Relaxed point defects in CdGa4As4S (R3m)

Each is one defect in a periodic cell, named by the atoms that it adds and removes. Nearby atoms may have rearranged, and its site needn't be the most stable one. Unless it was free, the lattice is the bulk crystal's, which may come from another functional.

One S vacancy (As28Cd7Ga28S6, charge +2), relaxed in r2SCAN:
69
Lattice="-8.0399 -6.9628 0 2.01 -10.4441 0 0 -2.3209 16.5876" pbc="T T T"
Cd -3.688 -14.123 0.114
Cd -6.022 -10.054 0.119
Cd -0.346 -7.139 0.116
As -6.039 -17.42 2.532
As -2.006 -10.429 2.531
As -4.033 -6.963 2.522
As -2.04 -3.476 2.534
As -4.043 -13.917 2.609
As -6.039 -10.449 2.614
As -0.002 -6.952 2.609
Ga -3.986 -11.588 3.349
Ga -0.001 -11.609 3.341
Ga -6.032 -15.129 3.351
Ga -6.025 -8.11 3.37
Ga -2.024 -8.128 3.361
Ga -4.014 -4.663 3.36
Ga -0.034 -4.626 3.352
As -6.041 -15.087 5.804
As -4.022 -11.598 5.802
As -0.01 -11.598 5.793
As -6.04 -8.116 5.817
As -2.025 -8.118 5.81
As -4.025 -4.642 5.81
As -0.01 -4.637 5.803
Ga -4.016 -16.247 6.597
Ga -6.024 -12.767 6.582
Ga -2.003 -12.769 6.59
Ga -4.02 -9.286 6.6
Ga -0.003 -9.288 6.591
Ga -2.004 -5.805 6.596
Ga -0.006 -2.32 6.591
As -4.02 -16.246 9.06
As -6.031 -12.761 9.051
As -2.001 -12.76 9.055
As -4.021 -9.284 9.059
As -0.005 -9.281 9.058
As -2.026 -5.795 9.059
As 0.001 -2.335 9.053
Ga -6.023 -17.425 9.813
Ga -4.004 -13.923 9.82
Ga -6.016 -10.449 9.848
Ga -2.003 -10.448 9.848
Ga -4.013 -6.973 9.849
Ga 0 -6.96 9.816
Ga -2 -3.487 9.857
As -6.031 -17.453 12.316
As -3.977 -13.904 12.321
As -2.023 -10.459 12.316
As -6.032 -10.424 12.318
As -3.997 -6.97 12.318
As -0.039 -6.938 12.32
As -2.011 -3.482 12.332
Ga -6.019 -15.092 12.649
Ga -1.977 -15.123 13.107
Ga -4.037 -11.587 13.105
Ga -0.024 -11.613 13.105
Ga -2.004 -8.168 13.106
Ga -5.982 -8.117 13.104
Ga 0.027 -4.619 13.103
S -2.025 -15.071 15.416
S -4.005 -11.631 15.413
S 0.017 -11.581 15.414
S -6.069 -8.122 15.413
S -2.013 -8.099 15.416
S 0.003 -4.665 15.413
Cd -1.988 -12.774 16.543
Cd 1.981 -12.775 16.543
Cd -4.033 -9.289 16.511
Cd -2.003 -5.785 16.546

One S vacancy (As28Cd7Ga28S6, charge -2), loosely relaxed in r2SCAN:
69
Lattice="-8.0399 -6.9628 0 2.01 -10.4441 0 0 -2.3209 16.5876" pbc="T T T"
As -4.093 -13.875 2.275
As -6.049 -17.37 2.511
As -6.069 -10.404 2.512
As -2.048 -10.423 2.503
As -4.058 -6.958 2.5
As -0.057 -6.96 2.515
As -2.028 -3.47 2.5
Ga -4.085 -4.601 3.211
Ga -6.031 -15.029 3.271
Ga -4.068 -11.621 3.268
Ga -0.008 -11.589 3.281
Ga -6.05 -8.117 3.325
Ga -2.031 -8.114 3.332
Ga 0.004 -4.656 3.33
As -4.028 -4.632 5.74
As -6.02 -15.078 5.769
As -4.021 -11.614 5.771
As 0.007 -11.587 5.764
As -6.038 -8.116 5.798
As -2.026 -8.12 5.811
As -0.015 -4.646 5.799
Ga -3.999 -16.244 6.596
Ga -6.025 -12.773 6.606
Ga -1.985 -12.767 6.577
Ga -4.019 -9.3 6.606
Ga 0.015 -9.273 6.601
Ga -2.008 -5.807 6.627
Ga 0.007 -2.333 6.594
As -1.962 -12.776 9.045
As -3.991 -16.258 9.058
As -6.007 -12.791 9.081
As -4.006 -9.306 9.084
As 0.026 -9.295 9.083
As -1.968 -5.829 9.129
As 0.027 -2.352 9.055
Ga -5.99 -17.45 9.865
Ga -3.958 -13.936 9.857
Ga -5.999 -10.479 9.906
Ga -1.977 -10.474 9.905
Ga -3.988 -6.983 9.911
Ga -1.967 -3.499 9.913
Ga 0.078 -7.012 10.015
As -5.978 -17.436 12.298
As -3.969 -13.949 12.288
As -5.992 -10.486 12.37
As -1.984 -10.475 12.378
As -3.977 -6.975 12.376
As -1.949 -3.497 12.385
As 0.168 -7.077 12.521
Ga -1.969 -15.069 13.142
Ga -6.007 -8.167 13.143
Ga -3.981 -11.68 13.164
Ga 0.083 -11.598 13.164
Ga -1.945 -8.145 13.177
Ga 0.051 -4.717 13.174
Ga -5.694 -15.274 13.532
S -2.119 -15.003 15.449
S -6.066 -8.003 15.445
S -4.229 -11.768 15.472
S 0.041 -11.348 15.472
S -2.064 -8.19 15.484
S -0.04 -4.635 15.476
Cd -4.638 -15.853 16.026
Cd -6.317 -13.305 16.495
Cd 1.988 -12.721 16.486
Cd -1.991 -12.619 16.47
Cd -4.14 -9.387 16.475
Cd 0.316 -8.782 16.489
Cd -2.132 -5.81 16.476

One S vacancy (As28Cd7Ga28S6, charge +1, atomic moments summing to 0.4 μB), relaxed in r2SCAN:
69
Lattice="-8.0399 -6.9628 0 2.01 -10.4441 0 0 -2.3209 16.5876" pbc="T T T"
Cd -6.026 -10.304 0.001
As -6.044 -17.411 2.523
As -4.05 -13.909 2.539
As -2.01 -10.433 2.517
As -4.035 -6.961 2.504
As 0.003 -6.947 2.547
As -2.032 -3.475 2.521
As -6.039 -10.46 2.556
Ga -6.031 -15.106 3.334
Ga -3.996 -11.595 3.337
Ga -0.002 -11.609 3.334
Ga -6.029 -8.118 3.328
Ga -2.02 -8.125 3.324
Ga -4.018 -4.655 3.322
Ga -0.021 -4.633 3.34
As -6.04 -15.084 5.793
As -4.026 -11.599 5.794
As -0.012 -11.602 5.793
As -6.04 -8.12 5.789
As -2.017 -8.116 5.786
As -4.033 -4.639 5.788
As -0.01 -4.637 5.797
Ga -4.018 -16.25 6.592
Ga -6.026 -12.768 6.591
Ga -2.011 -12.772 6.598
Ga -4.018 -9.282 6.591
Ga -0.002 -9.288 6.592
Ga -2.007 -5.807 6.594
Ga -0.001 -2.317 6.598
As -4.019 -16.246 9.058
As -6.032 -12.763 9.06
As -2.016 -12.772 9.068
As -4.019 -9.28 9.055
As -0.005 -9.281 9.059
As -2.011 -5.801 9.065
As 0.001 -2.31 9.066
Ga -6.021 -17.394 9.864
Ga -4.024 -13.939 9.87
Ga -2.004 -10.452 9.859
Ga -6.019 -10.444 9.857
Ga -4.009 -6.967 9.86
Ga 0.017 -6.975 9.866
Ga -1.998 -3.487 9.858
As -6.025 -10.446 12.327
As -2.008 -10.45 12.328
As -4.016 -6.964 12.33
As -2.007 -3.486 12.33
As -6.027 -17.393 12.35
As -4.034 -13.938 12.356
As 0.016 -6.976 12.356
Ga -2.001 -15.091 13.102
Ga -4.008 -11.619 13.099
Ga 0.018 -11.613 13.099
Ga -6.022 -8.132 13.1
Ga -1.996 -8.133 13.103
Ga 0.015 -4.656 13.098
Ga -6.016 -15.1 13.25
S -2.037 -15.062 15.42
S -4.025 -11.627 15.419
S 0.035 -11.583 15.419
S -6.06 -8.107 15.418
S -1.993 -8.12 15.422
S 0.003 -4.682 15.418
Cd -1.988 -12.746 16.523
Cd -4.03 -9.282 16.499
Cd -2.03 -5.798 16.525
Cd -0.002 -2.351 16.528
Cd -3.937 -16.294 16.556
Cd -0.108 -9.345 16.575

One S vacancy (As28Cd7Ga28S6, charge -1, atomic moments summing to 0.6 μB), loosely relaxed in r2SCAN:
69
Lattice="-8.0399 -6.9628 0 2.01 -10.4441 0 0 -2.3209 16.5876" pbc="T T T"
As -4.076 -13.885 2.318
As -6.057 -17.382 2.515
As -6.065 -10.435 2.488
As -2.041 -10.43 2.505
As -4.053 -6.955 2.495
As -0.028 -6.946 2.489
As -2.031 -3.47 2.507
Ga -4.071 -4.613 3.234
Ga -6.022 -15.041 3.278
Ga -4.053 -11.623 3.277
Ga -0.014 -11.596 3.304
Ga -6.05 -8.124 3.294
Ga -2.023 -8.114 3.296
Ga -0.003 -4.649 3.33
As -4.035 -4.633 5.749
As -6.026 -15.081 5.768
As -4.027 -11.611 5.769
As -0.005 -11.593 5.783
As -6.036 -8.123 5.777
As -2.02 -8.115 5.78
As -0.014 -4.638 5.798
Ga -4.007 -16.25 6.591
Ga -6.026 -12.772 6.598
Ga -2.002 -12.773 6.589
Ga -4.014 -9.295 6.591
Ga 0.008 -9.275 6.594
Ga -2.01 -5.806 6.606
Ga 0.005 -2.321 6.599
As -3.996 -16.255 9.062
As -6.014 -12.775 9.074
As -1.983 -12.78 9.065
As -4.003 -9.297 9.073
As 0.016 -9.294 9.076
As -1.985 -5.818 9.104
As 0.021 -2.333 9.072
Ga -5.997 -17.423 9.883
Ga -3.989 -13.939 9.881
Ga -6 -10.463 9.902
Ga -1.983 -10.47 9.902
Ga -3.99 -6.981 9.908
Ga -1.974 -3.497 9.908
Ga 0.059 -6.998 9.953
As -5.993 -17.414 12.342
As -3.993 -13.943 12.338
As -6.002 -10.468 12.372
As -1.986 -10.467 12.378
As -3.986 -6.97 12.379
As 0.107 -7.039 12.45
As -1.964 -3.498 12.388
Ga -1.981 -15.075 13.157
Ga -3.987 -11.65 13.169
Ga 0.066 -11.608 13.168
Ga -6.011 -8.15 13.152
Ga -1.958 -8.141 13.173
Ga 0.045 -4.704 13.17
Ga -5.851 -15.182 13.462
S -2.15 -15.034 15.461
S -4.187 -11.709 15.477
S 0.057 -11.435 15.48
S -1.973 -8.183 15.486
S -6.069 -7.982 15.455
S 0.007 -4.709 15.48
Cd -4.612 -15.885 16.143
Cd -6.17 -13.266 16.455
Cd -1.997 -12.651 16.486
Cd -8.025 -9.302 16.498
Cd -4.094 -9.318 16.481
Cd 0.356 -8.939 16.457
Cd -2.131 -5.807 16.49

One As vacancy (As27Cd7Ga28S7, charge +3), relaxed in r2SCAN:
69
Lattice="-8.0399 -6.9628 0 2.01 -10.4441 0 0 -2.3209 16.5876" pbc="T T T"
As -3.982 -13.942 2.476
As -6.07 -10.478 2.488
As -2.055 -10.419 2.493
As -3.961 -6.935 2.496
As -0.02 -6.947 2.489
As -2.02 -3.517 2.487
Ga -4.043 -11.624 3.348
Ga -1.969 -8.128 3.4
Ga -4.016 -4.658 3.397
Ga -0.021 -4.627 3.401
Ga -6.018 -14.589 3.522
Ga -0.449 -11.863 3.529
Ga -5.574 -8.375 3.522
As -4.033 -11.606 5.804
As -6.055 -8.111 5.85
As -2.036 -8.11 5.827
As -0.008 -4.663 5.823
As -4.008 -4.628 5.825
As -6.034 -15.092 5.857
As 0.005 -11.591 5.855
Ga -3.98 -16.227 6.634
Ga -0.034 -9.259 6.632
Ga 0.001 -2.37 6.631
Ga -2.028 -12.769 6.655
Ga -6.02 -12.749 6.663
Ga -4.011 -9.305 6.651
Ga -2.006 -5.805 6.651
As -4.025 -16.246 9.076
As -6.032 -12.766 9.099
As -2.01 -12.765 9.093
As -4.031 -9.284 9.089
As -0.001 -9.287 9.073
As -2.011 -5.801 9.087
As -0.004 -2.319 9.076
Ga -6.023 -17.415 9.868
Ga -4.01 -13.934 9.872
Ga -6.03 -10.448 9.882
Ga -2.005 -10.446 9.862
Ga -4.01 -6.964 9.861
Ga 0.004 -6.975 9.863
Ga -1.996 -3.49 9.877
As -6.02 -17.41 12.337
As -4.017 -13.928 12.327
As -6.027 -10.45 12.346
As -2.03 -10.435 12.318
As -3.994 -6.95 12.318
As 0.008 -6.992 12.318
As -2.008 -3.481 12.342
Ga -6.005 -15.097 13.097
Ga -2.001 -15.087 13.095
Ga -4.008 -11.623 13.097
Ga -0.015 -11.591 13.06
Ga -5.978 -8.118 13.066
Ga -1.995 -8.13 13.104
Ga 0.011 -4.689 13.062
S -6.026 -15.067 15.415
S -2.018 -15.103 15.413
S -3.991 -11.62 15.417
S -0.075 -11.549 15.412
S -5.929 -8.089 15.412
S -2.005 -8.13 15.421
S -0.003 -4.749 15.409
Cd 0.008 -2.329 15.718
Cd -4.047 -16.212 16.467
Cd -5.967 -12.76 16.479
Cd -2.016 -12.825 16.483
Cd -3.963 -9.341 16.485
Cd 0.027 -9.226 16.477
Cd -2.065 -5.828 16.474

One As vacancy (As27Cd7Ga28S7, charge -3), loosely relaxed in r2SCAN:
69
Lattice="-8.0399 -6.9628 0 2.01 -10.4441 0 0 -2.3209 16.5876" pbc="T T T"
As -6.048 -17.405 2.478
As -4.019 -13.93 2.534
As -6.039 -10.439 2.509
As -2.02 -10.44 2.466
As -4.027 -6.965 2.486
As -0.015 -6.97 2.525
As -2.026 -3.488 2.506
Ga -6.027 -15.102 3.339
Ga -4.012 -11.609 3.325
Ga -0.008 -11.608 3.316
Ga -6.032 -8.118 3.314
Ga -2.013 -8.139 3.33
Ga 0.003 -4.652 3.323
Ga -4.018 -4.666 3.354
As -6.047 -15.106 5.81
As -4.028 -11.61 5.8
As -0.022 -11.615 5.787
As -6.053 -8.123 5.779
As -2.025 -8.131 5.801
As -4.044 -4.668 5.831
As -0.008 -4.661 5.787
Ga -6.026 -12.786 6.637
Ga -2.014 -12.791 6.649
Ga -4.035 -9.288 6.622
Ga -2.002 -5.817 6.645
Ga -0.005 -2.341 6.6
Ga -4.047 -16.282 6.702
Ga -0.007 -9.31 6.665
As -0.005 -2.351 9.032
As -6.034 -12.801 9.092
As -2.036 -12.804 9.107
As 0.042 -9.363 9.118
As -4.056 -9.286 9.068
As -2.003 -5.831 9.098
As -4.137 -16.346 9.168
Ga -4.034 -14.015 9.933
Ga -6.055 -10.476 9.907
Ga -2.031 -10.44 9.882
Ga -4.035 -6.952 9.903
Ga 0.012 -7.043 9.929
Ga -1.97 -3.504 9.901
Ga -6.086 -17.639 10.385
As 0.107 -13.696 12.348
As -2.04 -10.456 12.33
As -3.995 -6.866 12.348
As -4.169 -14.072 12.398
As -6.051 -10.265 12.36
As 0.119 -7.059 12.391
Ga 0.417 -11.028 12.715
Ga -6.38 -7.616 12.88
Ga -1.941 -14.948 13.046
Ga -2.009 -8.1 13.045
Ga 0.038 -4.637 13.043
Ga -4.107 -11.636 13.059
Ga -6.056 -15.824 13.241
S 0.062 -11.547 15.25
S -6.018 -8.077 15.35
S -1.989 -15.046 15.411
S -4.01 -11.594 15.408
S -1.984 -8.12 15.413
S 0.009 -4.608 15.41
S -6.017 -15.093 15.534
Cd -6.028 -19.632 16.43
Cd -1.904 -12.696 16.415
Cd -4.042 -9.239 16.44
Cd -3.988 -16.275 16.513
Cd -6.029 -12.741 16.482
Cd 0.013 -9.354 16.506
Cd -1.995 -5.796 16.468

One As vacancy (As27Cd7Ga28S7, charge +1), loosely relaxed in r2SCAN:
69
Lattice="-8.0399 -6.9628 0 2.01 -10.4441 0 0 -2.3209 16.5876" pbc="T T T"
Cd 1.784 -10.411 0.937
As -4 -13.977 2.413
As -6.036 -10.509 2.442
As -2.034 -10.479 2.441
As -0.008 -6.961 2.438
As -3.947 -6.908 2.437
As -1.982 -3.485 2.436
Ga -0.009 -11.603 3.193
Ga -6.028 -14.893 3.325
Ga -4.03 -11.667 3.309
Ga -1.978 -8.168 3.308
Ga -3.99 -4.619 3.325
Ga -0.008 -4.631 3.337
Ga -5.664 -8.315 3.407
As 0.051 -11.574 5.675
As -6.028 -15.111 5.758
As -4.014 -11.621 5.768
As -6.042 -8.116 5.791
As -2.013 -8.123 5.771
As -0.006 -4.658 5.782
As -3.996 -4.624 5.771
Ga -3.984 -16.23 6.586
Ga -6.018 -12.771 6.591
Ga -1.96 -12.748 6.56
Ga -3.993 -9.307 6.598
Ga 0.001 -9.293 6.592
Ga -2.006 -5.819 6.618
Ga -0.009 -2.34 6.587
As -4.028 -16.245 9.049
As -1.993 -12.754 9.032
As -0.003 -2.313 9.049
As -6.03 -12.765 9.053
As -4.022 -9.291 9.064
As 0 -9.273 9.06
As -2.023 -5.815 9.085
Ga -6.026 -17.411 9.882
Ga -4.001 -13.922 9.851
Ga -1.989 -10.454 9.881
Ga -6.03 -10.447 9.877
Ga -4.035 -6.979 9.897
Ga 0.012 -6.957 9.894
Ga -1.996 -3.49 9.876
As -4.019 -13.923 12.316
As -6.044 -10.44 12.348
As -2.011 -3.487 12.343
As -6.031 -17.413 12.352
As -1.985 -10.454 12.353
As -4.057 -6.986 12.372
As -0.006 -6.931 12.366
Ga -6.026 -15.088 13.103
Ga -2.006 -15.101 13.104
Ga -4.012 -11.605 13.094
Ga -2.003 -8.128 13.102
Ga 0.034 -11.634 13.189
Ga -6.061 -8.154 13.233
Ga 0.004 -4.615 13.215
S -6.041 -15.057 15.41
S -2.027 -15.109 15.411
S -4.014 -11.594 15.403
S -2.025 -8.13 15.409
S 0.111 -11.688 15.512
S -6.243 -8.24 15.543
S -0.013 -4.452 15.522
Cd -4.043 -16.317 16.382
Cd -1.991 -12.757 16.419
Cd -6.08 -12.711 16.407
Cd -0.007 -9.334 16.404
Cd -4.1 -9.243 16.404
Cd -1.957 -5.788 16.406

One As vacancy (As27Cd7Ga28S7, charge -1), loosely relaxed in r2SCAN:
69
Lattice="-8.0399 -6.9628 0 2.01 -10.4441 0 0 -2.3209 16.5876" pbc="T T T"
Cd -0.092 -6.932 -0.001
As -6.024 -17.405 2.486
As -4.025 -13.939 2.485
As -6.029 -10.451 2.521
As -2.013 -10.444 2.527
As -4.031 -6.962 2.454
As -2.017 -3.479 2.52
As -0.011 -6.957 2.573
Ga -6.017 -15.106 3.332
Ga -4.007 -11.629 3.321
Ga 0.019 -11.605 3.328
Ga -6.014 -8.127 3.31
Ga -2.002 -8.137 3.348
Ga -4.014 -4.66 3.317
Ga 0.009 -4.638 3.338
As -6.008 -15.114 5.803
As -3.993 -11.626 5.796
As 0.03 -11.618 5.811
As -5.992 -8.138 5.779
As -1.958 -8.144 5.85
As -3.991 -4.657 5.791
As 0.032 -4.651 5.797
Ga -3.981 -16.275 6.595
Ga -5.989 -12.797 6.601
Ga -1.975 -12.794 6.629
Ga -3.973 -9.307 6.623
Ga -1.962 -5.81 6.618
Ga 0.049 -2.333 6.602
Ga 0.087 -9.341 6.727
As -3.935 -16.287 9.051
As -5.981 -12.845 9.055
As -1.979 -12.803 9.102
As -3.96 -9.312 9.081
As -1.912 -5.791 9.076
As 0.089 -2.364 9.058
As 0.192 -9.409 9.265
Ga -5.966 -10.545 9.849
Ga -3.904 -6.955 9.839
Ga -3.978 -13.999 9.914
Ga -1.938 -10.478 9.919
Ga 0.06 -7.036 9.913
Ga -1.924 -3.463 9.923
Ga -5.671 -17.608 10.219
As -6.047 -10.422 12.29
As -4.05 -6.822 12.277
As -4.242 -14.118 12.378
As 0.064 -13.639 12.384
As -2.077 -10.485 12.376
As -0.097 -6.958 12.365
Ga -6.318 -7.905 12.53
Ga -2.007 -14.929 13.097
Ga -4.125 -11.721 13.122
Ga -2.151 -8.118 13.085
Ga -0.028 -4.579 13.108
Ga -6.411 -15.536 13.195
Ga 0.219 -11.059 13.191
S -6.185 -8.023 15.068
S -2.051 -15.045 15.427
S -4.091 -11.586 15.433
S -2.095 -8.097 15.422
S -0.032 -4.592 15.432
S -6.121 -15.095 15.476
S -0.045 -11.54 15.477
Cd -4.077 -16.307 16.446
Cd -4.209 -9.184 16.381
Cd -6.002 -19.625 16.451
Cd -6.095 -12.759 16.514
Cd -2.06 -12.735 16.516
Cd -2.042 -5.768 16.501

One As vacancy (As27Cd7Ga28S7, charge +2, atomic moments summing to 0.4 μB), loosely relaxed in r2SCAN:
69
Lattice="-8.0399 -6.9628 0 2.01 -10.4441 0 0 -2.3209 16.5876" pbc="T T T"
As -3.998 -13.95 2.492
As -6.064 -10.453 2.506
As -2.038 -10.446 2.513
As -0.007 -6.97 2.51
As -3.999 -6.925 2.512
As -1.992 -3.507 2.502
Ga -4.059 -11.62 3.35
Ga -5.917 -8.173 3.378
Ga -2.005 -8.134 3.368
Ga -4.001 -4.641 3.379
Ga 0.008 -4.639 3.385
Ga -6.012 -14.778 3.465
Ga -0.234 -11.751 3.453
As -6.031 -15.094 5.846
As -4.038 -11.606 5.802
As 0.011 -11.598 5.843
As -6.054 -8.111 5.806
As -2.026 -8.117 5.811
As -0.007 -4.656 5.82
As -4.015 -4.632 5.817
Ga -3.992 -16.248 6.622
Ga -6.025 -12.756 6.646
Ga -2.024 -12.769 6.622
Ga -4.021 -9.292 6.607
Ga -0.019 -9.274 6.621
Ga -2.007 -5.81 6.631
Ga 0.016 -2.349 6.622
As -4.021 -16.247 9.072
As -6.029 -12.766 9.092
As -2.006 -12.762 9.073
As -4.028 -9.284 9.065
As -0.002 -9.286 9.071
As -2.012 -5.801 9.079
As 0.003 -2.323 9.073
Ga -6.022 -17.417 9.866
Ga -4.004 -13.932 9.866
Ga -6.02 -10.448 9.88
Ga -2.007 -10.447 9.862
Ga -4.009 -6.968 9.862
Ga 0.005 -6.973 9.862
Ga -1.995 -3.488 9.871
As -6.022 -17.412 12.337
As -4.015 -13.93 12.326
As -6.024 -10.451 12.348
As -2.017 -10.44 12.325
As -3.999 -6.957 12.323
As 0.008 -6.981 12.321
As -2.007 -3.481 12.341
Ga -6.008 -15.097 13.103
Ga -1.998 -15.091 13.104
Ga -4.002 -11.624 13.107
Ga -0.001 -11.6 13.095
Ga -5.991 -8.125 13.086
Ga -1.991 -8.131 13.108
Ga 0.011 -4.674 13.085
S -6.021 -15.08 15.415
S -2.011 -15.101 15.419
S -4.002 -11.615 15.423
S -0.055 -11.568 15.438
S -5.941 -8.098 15.423
S -1.994 -8.136 15.42
S 0.001 -4.742 15.423
Cd 0.018 -2.34 15.932
Cd -4.036 -16.22 16.489
Cd -5.976 -12.779 16.508
Cd -2.025 -12.815 16.511
Cd -3.959 -9.328 16.513
Cd 0.031 -9.237 16.508
Cd -2.056 -5.837 16.497

One As vacancy (As27Cd7Ga28S7, charge -2, atomic moments summing to 0.6 μB), loosely relaxed in r2SCAN:
69
Lattice="-8.0399 -6.9628 0 2.01 -10.4441 0 0 -2.3209 16.5876" pbc="T T T"
As -6.032 -17.404 2.49
As -4.019 -13.934 2.504
As -6.028 -10.45 2.51
As -2.01 -10.441 2.506
As -4.025 -6.963 2.473
As -0.007 -6.963 2.548
As -2.015 -3.481 2.504
Ga -6.015 -15.101 3.338
Ga -4.004 -11.622 3.323
Ga 0.013 -11.609 3.325
Ga -6.018 -8.126 3.311
Ga -2.004 -8.133 3.339
Ga -4.009 -4.658 3.327
Ga 0.01 -4.644 3.328
As -6.018 -15.106 5.807
As -4.004 -11.617 5.797
As 0.013 -11.617 5.801
As -6.009 -8.13 5.776
As -1.984 -8.139 5.824
As -4.004 -4.657 5.8
As 0.017 -4.654 5.789
Ga -3.995 -16.272 6.631
Ga -6.003 -12.787 6.619
Ga -1.986 -12.791 6.637
Ga -3.995 -9.299 6.629
Ga -1.976 -5.812 6.629
Ga 0.036 -2.335 6.604
Ga 0.048 -9.324 6.695
As 0.059 -2.342 9.05
As -4.015 -16.307 9.083
As -6.005 -12.817 9.076
As -1.997 -12.8 9.102
As -3.996 -9.296 9.082
As -1.952 -5.798 9.086
As 0.118 -9.379 9.184
Ga -3.999 -14.005 9.909
Ga -6 -10.506 9.892
Ga -1.974 -10.462 9.902
Ga 0.033 -7.034 9.913
Ga -3.962 -6.946 9.87
Ga -1.933 -3.466 9.909
Ga -5.848 -17.577 10.285
As -6.046 -10.331 12.336
As -4.038 -6.848 12.311
As -4.217 -14.109 12.374
As 0.091 -13.669 12.368
As -2.07 -10.486 12.357
As 0.007 -7.023 12.374
Ga -6.417 -7.736 12.705
Ga -1.983 -14.943 13.059
Ga -4.135 -11.693 13.101
Ga 0.279 -11.075 13.056
Ga -2.098 -8.118 13.054
Ga 0.015 -4.616 13.072
Ga -6.268 -15.694 13.181
S -6.099 -8.061 15.24
S -2.028 -15.047 15.407
S -4.063 -11.598 15.428
S -0.007 -11.55 15.401
S -2.052 -8.113 15.407
S -0.019 -4.605 15.415
S -6.079 -15.107 15.478
Cd -4.136 -9.213 16.42
Cd -6.009 -19.64 16.457
Cd -4.044 -16.292 16.475
Cd -6.076 -12.765 16.491
Cd -2.011 -12.73 16.478
Cd -0.051 -9.284 16.548
Cd -2.031 -5.786 16.474

One As vacancy (As27Cd7Ga28S7, charge -4, atomic moments summing to 0.6 μB), loosely relaxed in r2SCAN:
69
Lattice="-8.0399 -6.9628 0 2.01 -10.4441 0 0 -2.3209 16.5876" pbc="T T T"
As -6.047 -17.408 2.499
As -4.027 -13.925 2.521
As -6.043 -10.437 2.498
As -2.029 -10.445 2.49
As -4.028 -6.964 2.49
As -0.017 -6.963 2.516
As -2.022 -3.482 2.491
Ga -6.031 -15.097 3.338
Ga -4.025 -11.61 3.331
Ga -0.008 -11.61 3.327
Ga -6.031 -8.122 3.328
Ga -2.015 -8.135 3.331
Ga -4.016 -4.655 3.332
Ga 0.002 -4.648 3.328
As -6.045 -15.1 5.803
As -4.033 -11.606 5.801
As -0.017 -11.612 5.792
As -6.052 -8.121 5.793
As -2.027 -8.127 5.797
As -4.032 -4.652 5.804
As -0.008 -4.648 5.794
Ga -6.029 -12.784 6.641
Ga -2.012 -12.781 6.647
Ga -4.032 -9.285 6.638
Ga -2.006 -5.812 6.642
Ga -4.026 -16.262 6.683
Ga -0.009 -9.3 6.663
Ga -0.003 -2.332 6.65
As -4.113 -16.307 9.129
As -6.038 -12.79 9.088
As -2.022 -12.775 9.096
As -4.048 -9.285 9.081
As 0.05 -9.344 9.102
As -2.01 -5.816 9.09
As 0 -2.281 9.081
Ga -4.012 -13.986 9.92
Ga -6.062 -10.466 9.915
Ga -2.005 -10.422 9.904
Ga -0.001 -7.03 9.918
Ga -4.046 -6.944 9.91
Ga -1.963 -3.488 9.901
Ga -6.049 -17.498 10.465
As 0.074 -13.775 12.349
As -4.118 -14.023 12.376
As -1.951 -10.473 12.353
As -6.026 -10.315 12.364
As 0.084 -7.043 12.373
As -4.092 -6.948 12.36
Ga 0.568 -11.147 12.828
Ga -6.564 -7.714 12.908
Ga -6.048 -15.797 13.041
Ga -1.954 -15.029 13.027
Ga -4.034 -11.622 13.037
Ga -2.033 -8.111 13.014
Ga 0.041 -4.657 13.017
S -6.024 -15.092 15.45
S -2.005 -15.065 15.412
S -4.013 -11.598 15.412
S 0.03 -11.575 15.361
S -6.023 -8.097 15.405
S -1.989 -8.118 15.403
S 0.012 -4.612 15.404
Cd -1.944 -12.723 16.443
Cd -4.033 -9.248 16.442
Cd -1.996 -5.792 16.447
Cd -6.026 -19.654 16.456
Cd -4.03 -16.262 16.488
Cd -6.031 -12.774 16.456
Cd 0.033 -9.32 16.483

One Cd vacancy (As28Cd6Ga28S7, charge -2), relaxed in r2SCAN:
69
Lattice="-8.0399 -6.9628 0 2.01 -10.4441 0 0 -2.3209 16.5876" pbc="T T T"
As -6.038 -10.447 2.261
As -6.027 -17.415 2.503
As -4.026 -13.909 2.504
As -2.03 -10.443 2.502
As -4.047 -6.974 2.506
As -0.002 -6.95 2.504
As -2.006 -3.492 2.506
Ga -6.021 -15.095 3.281
Ga -4.102 -11.558 3.268
Ga 0 -11.61 3.28
Ga -6.028 -8.238 3.269
Ga -2.004 -8.124 3.281
Ga -4.017 -4.653 3.279
Ga 0.093 -4.599 3.269
As -6.038 -15.084 5.775
As -4.034 -11.597 5.768
As -0.007 -11.603 5.773
As -6.039 -8.124 5.766
As -2.019 -8.117 5.774
As -4.028 -4.639 5.771
As -0.002 -4.636 5.767
Ga -4.017 -16.255 6.587
Ga -6.027 -12.764 6.594
Ga -2.014 -12.765 6.586
Ga -4.021 -9.286 6.595
Ga 0.001 -9.288 6.591
Ga -2 -5.8 6.587
Ga 0.009 -2.325 6.595
As -4.026 -16.247 9.067
As -6.033 -12.763 9.07
As -2.016 -12.765 9.068
As -4.022 -9.284 9.072
As -0.006 -9.279 9.071
As -2.01 -5.8 9.067
As 0.001 -2.316 9.073
Ga -6.027 -17.409 9.904
Ga -4.014 -13.932 9.904
Ga -2.002 -10.451 9.904
Ga -6.021 -10.449 9.91
Ga -4.012 -6.966 9.893
Ga 0.01 -6.966 9.907
Ga -2 -3.485 9.898
As -6.029 -17.402 12.367
As -4.029 -13.918 12.361
As -6.031 -10.454 12.367
As -2.01 -10.446 12.368
As -4.019 -6.959 12.358
As 0.006 -6.961 12.364
As -2.008 -3.486 12.361
Ga -6.017 -15.097 13.226
Ga -2.009 -15.081 13.16
Ga -4.004 -11.606 13.225
Ga 0.012 -11.612 13.163
Ga -6.022 -8.14 13.157
Ga -1.99 -8.126 13.16
Ga 0.003 -4.649 13.222
S -1.987 -15.085 15.454
S -6.032 -14.904 15.465
S -4.179 -11.696 15.464
S 0 -11.598 15.46
S -6.042 -8.095 15.451
S -2.037 -8.143 15.454
S 0.146 -4.736 15.463
Cd -4.108 -16.17 16.481
Cd -2.112 -12.706 16.479
Cd -4.049 -9.402 16.483
Cd 0.095 -9.216 16.48
Cd -1.908 -5.768 16.484
Cd 0.003 -2.44 16.476
